Relaxed surfaces of Ba4TcO6 (R-3c)

Miller indices refer to the conventional cell with roughly a = 10.2 Å, c = 12.7 Å. A slab's termination, or an adsorbate's site, needn't be the most stable one. Unless it was free, the lattice is the bulk crystal's, which may come from another functional.

A (11-20) slab (16 Ba, 24 O and 4 Tc atoms), relaxed in r2SCAN:
44
Lattice="7.2906 0 0 0.1689 10.3686 0 0 0 24.6894" pbc="T T F"
Ba 1.116 0.724 8.098
Ba 2.612 4.459 8.098
O 0.621 6.216 8.169
O 3.275 9.338 8.169
Ba 5.595 7.777 8.478
O 3.183 1.825 8.851
O 0.545 3.36 8.852
O 5.274 5.22 9.149
O 5.914 10.333 9.147
Ba 5.51 2.592 9.51
Ba 1.949 7.776 9.709
Tc 7.276 5.187 9.762
Tc 3.913 10.366 9.761
O 1.987 5.231 10.444
O 1.911 10.32 10.444
O 6.935 6.957 10.752
O 4.255 8.596 10.751
Ba 1.865 2.592 11.298
O 4.316 1.106 11.425
O 6.705 4.077 11.426
Ba 4.552 5.852 11.69
Ba 6.637 9.701 11.689
Ba 0.907 5.852 13.001
Ba 2.992 9.701 13
O 0.67 1.107 13.263
O 3.059 4.078 13.264
Ba 5.51 2.592 13.392
O 3.289 6.957 13.938
O 0.609 8.596 13.938
O 5.633 5.233 14.246
O 5.557 10.322 14.245
Tc 3.631 5.187 14.928
Tc 0.268 10.366 14.928
Ba 5.595 7.777 14.98
Ba 1.865 2.592 15.18
O 1.63 5.22 15.542
O 2.27 10.333 15.54
O 6.83 1.825 15.838
O 4.192 3.36 15.838
Ba 1.949 7.776 16.211
O 4.269 6.215 16.521
O 6.923 9.337 16.52
Ba 4.763 0.725 16.592
Ba 6.259 4.461 16.591

A (11-20) slab with H added as an adsorbate (16 Ba, 1 H, 24 O and 4 Tc atoms, net moment 0.5 μB), relaxed in r2SCAN with the first 22 atoms held:
45
Lattice="7.2906 0 0 0.1689 10.3686 0 0 0 24.6894" pbc="T T F"
Ba 1.116 0.724 6.848
Ba 2.612 4.459 6.848
O 0.621 6.216 6.919
O 3.275 9.338 6.919
Ba 5.595 7.777 7.228
O 3.183 1.825 7.601
O 0.545 3.36 7.602
O 5.274 5.22 7.899
O 5.914 10.333 7.897
Ba 5.51 2.592 8.26
Tc 7.276 5.187 8.512
Ba 1.949 7.776 8.459
Tc 3.913 10.366 8.511
O 1.987 5.231 9.194
O 1.911 10.32 9.194
O 6.935 6.957 9.502
O 4.255 8.596 9.501
Ba 1.865 2.592 10.048
O 4.316 1.106 10.175
O 6.705 4.077 10.176
Ba 4.552 5.852 10.44
Ba 6.637 9.701 10.439
Ba 2.991 9.684 11.745
Ba 0.9 5.868 11.773
O 0.66 1.082 11.991
O 3.13 4.093 11.992
Ba 5.537 2.591 12.132
O 3.248 6.977 12.718
O 0.518 8.563 12.697
O 5.538 10.331 13.007
O 5.687 5.255 13.055
Tc 0.072 0 13.657
Tc 3.643 5.137 13.672
Ba 5.506 7.765 13.793
Ba 1.97 2.569 13.876
O 1.638 5.166 14.337
O 2.247 10.294 14.261
O 6.887 1.832 14.559
O 4.255 3.351 14.636
Ba 1.82 7.835 14.939
Ba 6.463 4.342 15.296
O 6.899 9.352 15.27
Ba 4.802 0.765 15.397
O 4.221 6.196 15.511
H 3.772 5.677 16.19

A (11-20) slab with H added as an adsorbate (16 Ba, 1 H, 24 O and 4 Tc atoms, net moment 1 μB), relaxed in r2SCAN with the first 22 atoms held:
45
Lattice="7.2906 0 0 0.1689 10.3686 0 0 0 24.6894" pbc="T T F"
Ba 1.116 0.724 6.848
Ba 2.612 4.459 6.848
O 0.621 6.216 6.919
O 3.275 9.338 6.919
Ba 5.595 7.777 7.228
O 3.183 1.825 7.601
O 0.545 3.36 7.602
O 5.274 5.22 7.899
O 5.914 10.333 7.897
Ba 5.51 2.592 8.26
Tc 7.276 5.187 8.512
Ba 1.949 7.776 8.459
Tc 3.913 10.366 8.511
O 1.987 5.231 9.194
O 1.911 10.32 9.194
O 6.935 6.957 9.502
O 4.255 8.596 9.501
Ba 1.865 2.592 10.048
O 4.316 1.106 10.175
O 6.705 4.077 10.176
Ba 4.552 5.852 10.44
Ba 6.637 9.701 10.439
Ba 0.828 5.918 11.797
Ba 3.005 9.692 11.752
O 0.648 1.127 11.946
Ba 5.533 2.56 12.132
O 3.117 4.125 12.051
O 0.563 8.584 12.684
O 3.303 6.882 12.765
O 5.661 5.301 13.004
O 5.533 10.291 13.008
Tc 0.088 0.01 13.634
Tc 3.628 5.194 13.675
Ba 1.899 2.541 13.878
Ba 5.565 7.827 13.997
O 2.245 10.358 14.185
O 1.665 5.19 14.274
O 6.852 1.86 14.53
O 4.207 3.37 14.452
Ba 1.943 7.923 15.122
Ba 6.351 4.351 15.277
O 4.228 5.923 15.268
O 7.045 9.422 15.282
Ba 4.756 0.688 15.426
H 4.104 8.755 16.12

A (11-20) slab with H added as an adsorbate (16 Ba, 1 H, 24 O and 4 Tc atoms, net moment 1 μB), relaxed in r2SCAN with the first 22 atoms held:
45
Lattice="7.2906 0 0 0.1689 10.3686 0 0 0 24.6894" pbc="T T F"
Ba 1.116 0.724 6.848
Ba 2.612 4.459 6.848
O 0.621 6.216 6.919
O 3.275 9.338 6.919
Ba 5.595 7.777 7.228
O 3.183 1.825 7.601
O 0.545 3.36 7.602
O 5.274 5.22 7.899
O 5.914 10.333 7.897
Ba 5.51 2.592 8.26
Tc 7.276 5.187 8.512
Ba 1.949 7.776 8.459
Tc 3.913 10.366 8.511
O 1.987 5.231 9.194
O 1.911 10.32 9.194
O 6.935 6.957 9.502
O 4.255 8.596 9.501
Ba 1.865 2.592 10.048
O 4.316 1.106 10.175
O 6.705 4.077 10.176
Ba 4.552 5.852 10.44
Ba 6.637 9.701 10.439
Ba 3.004 9.727 11.75
Ba 0.837 5.848 11.792
O 0.712 1.101 11.998
O 3.078 4.13 12.076
Ba 5.544 2.592 12.184
O 3.254 6.891 12.697
O 0.563 8.552 12.686
O 5.588 10.334 12.949
O 5.619 5.328 12.971
Tc 0.248 10.365 13.626
Tc 3.642 5.207 13.679
Ba 5.529 7.86 13.756
Ba 1.936 2.515 14.022
O 1.668 5.194 14.304
O 2.239 10.275 14.252
O 6.862 1.835 14.485
O 4.221 3.506 14.479
Ba 1.868 7.831 14.996
O 4.189 6.182 15.213
O 6.943 9.342 15.269
Ba 6.289 4.433 15.521
Ba 5.032 0.807 15.721
H 5.691 2.687 17.29

A (11-20) slab (16 Ba, 24 O and 4 Tc atoms), relaxed in HSE06+D4 with the first 22 atoms held:
44
Lattice="7.2906 0 0 0.1689 10.3686 0 0 0 24.6894" pbc="T T F"
Ba 1.116 0.724 6.848
Ba 2.612 4.459 6.848
O 0.621 6.216 6.919
O 3.275 9.338 6.919
Ba 5.595 7.777 7.228
O 3.183 1.825 7.601
O 0.545 3.36 7.602
O 5.274 5.22 7.899
O 5.914 10.333 7.897
Ba 5.51 2.592 8.26
Tc 7.276 5.187 8.512
Ba 1.949 7.776 8.459
Tc 3.913 10.366 8.511
O 1.987 5.231 9.194
O 1.911 10.32 9.194
O 6.935 6.957 9.502
O 4.255 8.596 9.501
Ba 1.865 2.592 10.048
O 4.316 1.106 10.175
O 6.705 4.077 10.176
Ba 4.552 5.852 10.44
Ba 6.637 9.701 10.439
Ba 0.914 5.842 11.706
Ba 2.984 9.71 11.705
O 0.667 1.11 11.98
O 3.063 4.076 11.981
Ba 5.51 2.592 12.102
O 3.292 6.946 12.64
O 0.605 8.607 12.639
O 5.618 5.235 12.954
O 5.572 10.319 12.953
Tc 3.627 5.188 13.626
Tc 0.272 10.365 13.625
Ba 5.595 7.777 13.668
Ba 1.865 2.592 13.887
O 1.646 5.218 14.227
O 2.255 10.335 14.226
O 6.838 1.815 14.529
O 4.184 3.37 14.529
Ba 1.949 7.776 14.87
O 4.268 6.22 15.198
O 6.924 9.332 15.197
Ba 4.792 0.721 15.271
Ba 6.231 4.465 15.271

A (11-20) slab with H added as an adsorbate (16 Ba, 1 H, 24 O and 4 Tc atoms, net moment 1 μB), relaxed in HSE06+D4 with the first 22 atoms held:
45
Lattice="7.2906 0 0 0.1689 10.3686 0 0 0 24.6894" pbc="T T F"
Ba 1.116 0.724 6.848
Ba 2.612 4.459 6.848
O 0.621 6.216 6.919
O 3.275 9.338 6.919
Ba 5.595 7.777 7.228
O 3.183 1.825 7.601
O 0.545 3.36 7.602
O 5.274 5.22 7.899
O 5.914 10.333 7.897
Ba 5.51 2.592 8.26
Tc 7.276 5.187 8.512
Ba 1.949 7.776 8.459
Tc 3.913 10.366 8.511
O 1.987 5.231 9.194
O 1.911 10.32 9.194
O 6.935 6.957 9.502
O 4.255 8.596 9.501
Ba 1.865 2.592 10.048
O 4.316 1.106 10.175
O 6.705 4.077 10.176
Ba 4.552 5.852 10.44
Ba 6.637 9.701 10.439
Ba 0.927 5.856 11.726
Ba 2.982 9.694 11.697
O 3.141 4.082 11.944
O 0.649 1.09 11.956
Ba 5.529 2.596 12.08
O 0.522 8.586 12.643
O 3.25 6.996 12.666
O 5.697 5.247 13.019
O 5.552 10.334 12.963
Tc 0.079 0.013 13.608
Tc 3.647 5.142 13.64
Ba 5.509 7.748 13.712
Ba 1.981 2.607 13.803
O 2.234 10.317 14.198
O 1.625 5.173 14.298
O 6.903 1.826 14.508
O 4.249 3.322 14.613
Ba 1.819 7.835 14.81
Ba 6.449 4.328 15.186
O 6.901 9.343 15.196
Ba 4.798 0.756 15.276
O 4.231 6.212 15.465
H 3.772 5.693 16.13
